Relaxed structures: I4/mmm In(101) on F-43m GaSb(111)A

7 cells of In(101) on 4 of GaSb(111)A, with [12-1] along [10-1]; the film is strained by −1.2% and −1.9% in the plane and +2.7% along its normal. The learned potential PET-MAD placed the film on the substrate, for up to three pairs of terminations. DFT then relaxed up to 6 Å on each side of the interface, with the rest of the substrate held and the rest of the film rigid, and the same atoms of each slab alone.

The interface (Ga28In35Sb28), relaxed in r2SCAN+rVV10:
91
Lattice="8.6404 0 0 -4.3202 7.4828 0 0 0 50.4" pbc="T T F"
Sb 4.328 2.41 6.832
Sb -2.087 6.268 6.837
Sb 2.109 6.266 6.842
Ga 0.008 7.478 8.034
Ga 2.681 4.026 8.06
Ga 5.975 4.029 8.06
Ga 4.331 6.895 8.062
Sb 0.008 0.006 10.654
Sb -2.148 3.733 10.655
Sb 2.162 3.735 10.656
Sb 0.007 7.478 10.682
Ga 2.177 1.242 11.549
Ga 6.477 1.24 11.549
Ga 0.006 4.994 11.549
Ga 4.328 4.988 11.564
Sb 2.16 1.247 14.207
Sb 6.48 1.247 14.207
Sb 0 4.989 14.207
Sb 4.32 4.989 14.207
Ga 0 2.494 15.088
Ga 4.32 2.494 15.088
Ga -2.16 6.236 15.088
Ga 2.16 6.236 15.088
Sb 0 2.494 17.734
Sb 4.32 2.494 17.734
Sb -2.16 6.236 17.734
Sb 2.16 6.236 17.734
Ga 0 0 18.616
Ga 4.32 0 18.616
Ga -2.16 3.741 18.616
Ga 2.16 3.741 18.616
Sb 0 0 21.261
Sb 4.32 0 21.261
Sb -2.16 3.741 21.261
Sb 2.16 3.741 21.261
Ga 2.16 1.247 22.143
Ga 6.48 1.247 22.143
Ga 0 4.989 22.143
Ga 4.32 4.989 22.143
Sb 2.16 1.247 24.789
Sb 6.48 1.247 24.789
Sb 0 4.989 24.789
Sb 4.32 4.989 24.789
Ga -0.008 2.491 25.652
Ga 4.322 2.487 25.703
Ga -2.171 6.242 25.66
Ga 2.168 6.243 25.657
Sb -0.036 2.519 28.289
Sb -2.201 6.252 28.306
Sb 2.22 6.262 28.301
Sb 4.351 2.429 28.378
Ga 2.158 3.738 29.082
Ga -2.173 3.778 29.265
Ga 0.009 7.387 29.302
Ga 0.021 0.08 29.378
Sb 1.873 3.809 31.731
In 6.992 0.428 31.791
In 0.06 6.223 31.847
In 1.612 0.2 31.881
In -2.067 3.98 31.946
In 4.248 1.934 32.254
In 4.066 5.352 32.871
In -0.054 2.402 33.474
In 0.049 7.165 34.698
In -2.263 4.766 35.07
In 1.432 0.466 35.276
In 3.657 2.941 35.409
In 0.831 4.264 35.547
In 3.18 6.269 35.51
In 6.516 1.696 35.56
In 7.778 0.603 38.105
In 4.693 1.672 38.105
In 1.607 2.741 38.105
In -1.479 3.81 38.105
In 4.075 4.879 38.105
In 0.989 5.948 38.105
In -2.096 7.017 38.105
In 5.916 0.252 40.803
In 2.83 1.321 40.803
In -0.256 2.39 40.803
In 5.299 3.459 40.803
In 2.213 4.528 40.803
In -0.873 5.597 40.803
In 4.682 6.666 40.803
In 0.977 0.977 43.547
In 6.531 2.046 43.547
In 3.445 3.115 43.547
In 0.36 4.184 43.547
In -2.726 5.253 43.547
In 2.828 6.322 43.547
In -0.258 7.391 43.547

The strained slab of I4/mmm In(101) alone (In35), relaxed in r2SCAN+rVV10:
35
Lattice="8.6404 0 0 -4.3202 7.4828 0 0 0 24" pbc="T T F"
In 3.161 1.016 6.654
In 0.075 2.085 6.653
In 5.63 3.154 6.654
In 2.544 4.223 6.654
In -0.542 5.292 6.654
In -3.628 6.361 6.653
In 1.927 7.43 6.654
In 1.204 0.751 9.337
In 6.758 1.82 9.337
In 3.673 2.889 9.337
In 0.587 3.958 9.337
In -2.499 5.027 9.337
In 3.055 6.096 9.337
In -0.031 7.165 9.337
In 7.928 0.438 11.993
In 4.843 1.507 11.993
In 1.757 2.576 11.993
In -1.329 3.645 11.993
In 4.225 4.713 11.993
In 1.139 5.782 11.993
In -1.946 6.851 11.993
In 6.066 0.087 14.692
In 2.98 1.156 14.692
In -0.106 2.225 14.692
In 5.449 3.294 14.692
In 2.363 4.362 14.692
In -0.723 5.431 14.692
In 4.832 6.5 14.692
In 1.127 0.812 17.435
In 6.681 1.881 17.435
In 3.595 2.95 17.435
In 0.509 4.019 17.435
In -2.576 5.088 17.435
In 2.978 6.157 17.435
In -0.108 7.226 17.435

The interface (Ga28In35Sb28), relaxed in r2SCAN+rVV10:
91
Lattice="8.6404 0 0 -4.3202 7.4828 0 0 0 50.4" pbc="T T F"
Ga 6.496 1.234 6.747
Sb -2.151 6.231 7.863
Sb -0.083 2.436 8.13
Sb 4.427 2.434 8.124
Sb 2.173 6.338 8.13
Ga 2.172 3.735 8.704
Ga -0.111 7.408 9.05
Ga -2.151 3.876 9.052
Ga -4.188 7.411 9.052
Sb 2.162 3.74 11.518
Sb -2.159 3.747 11.692
Sb -4.312 7.479 11.69
Sb -0.005 7.479 11.689
Ga 2.16 1.247 12.525
Ga 6.48 1.247 12.525
Ga 0 4.989 12.525
Ga 4.32 4.989 12.525
Sb 2.16 1.247 15.171
Sb 6.48 1.247 15.171
Sb 0 4.989 15.171
Sb 4.32 4.989 15.171
Ga 0 2.494 16.052
Ga 4.32 2.494 16.052
Ga -2.16 6.236 16.052
Ga 2.16 6.236 16.052
Sb 0 2.494 18.698
Sb 4.32 2.494 18.698
Sb -2.16 6.236 18.698
Sb 2.16 6.236 18.698
Ga 0 0 19.58
Ga 4.32 0 19.58
Ga -2.16 3.741 19.58
Ga 2.16 3.741 19.58
Sb 0 0 22.225
Sb 4.32 0 22.225
Sb -2.16 3.741 22.225
Sb 2.16 3.741 22.225
Ga 2.16 1.247 23.107
Ga 6.48 1.247 23.107
Ga 0 4.989 23.107
Ga 4.32 4.989 23.107
Sb 2.135 1.246 25.755
Sb 6.478 1.285 25.75
Sb -0.005 5.011 25.75
Sb 4.271 5.008 25.766
Ga 4.296 2.5 26.606
Ga -2.185 6.225 26.614
Ga -0.004 2.525 26.652
Ga 2.123 6.295 26.666
Sb 4.254 2.439 29.245
Sb -0.017 2.608 29.312
Sb -2.196 6.167 29.257
Sb 2.033 6.316 29.326
Ga 6.379 3.704 30.224
Ga 2.174 3.823 30.154
Ga -0.155 7.446 30.33
In 8.614 0.037 30.454
In -0.396 5.447 32.703
In 3.496 1.137 32.792
In 6.024 2.957 32.846
In 2.505 4.174 32.801
In 4.991 6.022 32.948
In 0.303 1.717 32.995
In 1.544 5.493 35.342
In 5.376 1.096 35.425
In -0.816 3.411 35.443
In -1.559 6.697 35.351
In 8.277 0.036 35.514
In 2.264 2.344 35.514
In 4.749 4.276 35.573
In 2.079 0.328 38.23
In 7.633 1.397 38.23
In 4.547 2.466 38.23
In 1.461 3.534 38.23
In -1.625 4.604 38.23
In 3.93 5.672 38.23
In 0.844 6.741 38.23
In 3.92 0.677 40.929
In 0.834 1.746 40.929
In 6.389 2.815 40.929
In 3.303 3.884 40.929
In 0.217 4.953 40.929
In -2.869 6.022 40.929
In 2.686 7.091 40.929
In 5.76 1.038 43.672
In 2.674 2.107 43.672
In -0.412 3.176 43.672
In 5.143 4.245 43.672
In 2.057 5.314 43.672
In -1.029 6.383 43.672
In -4.115 7.452 43.672
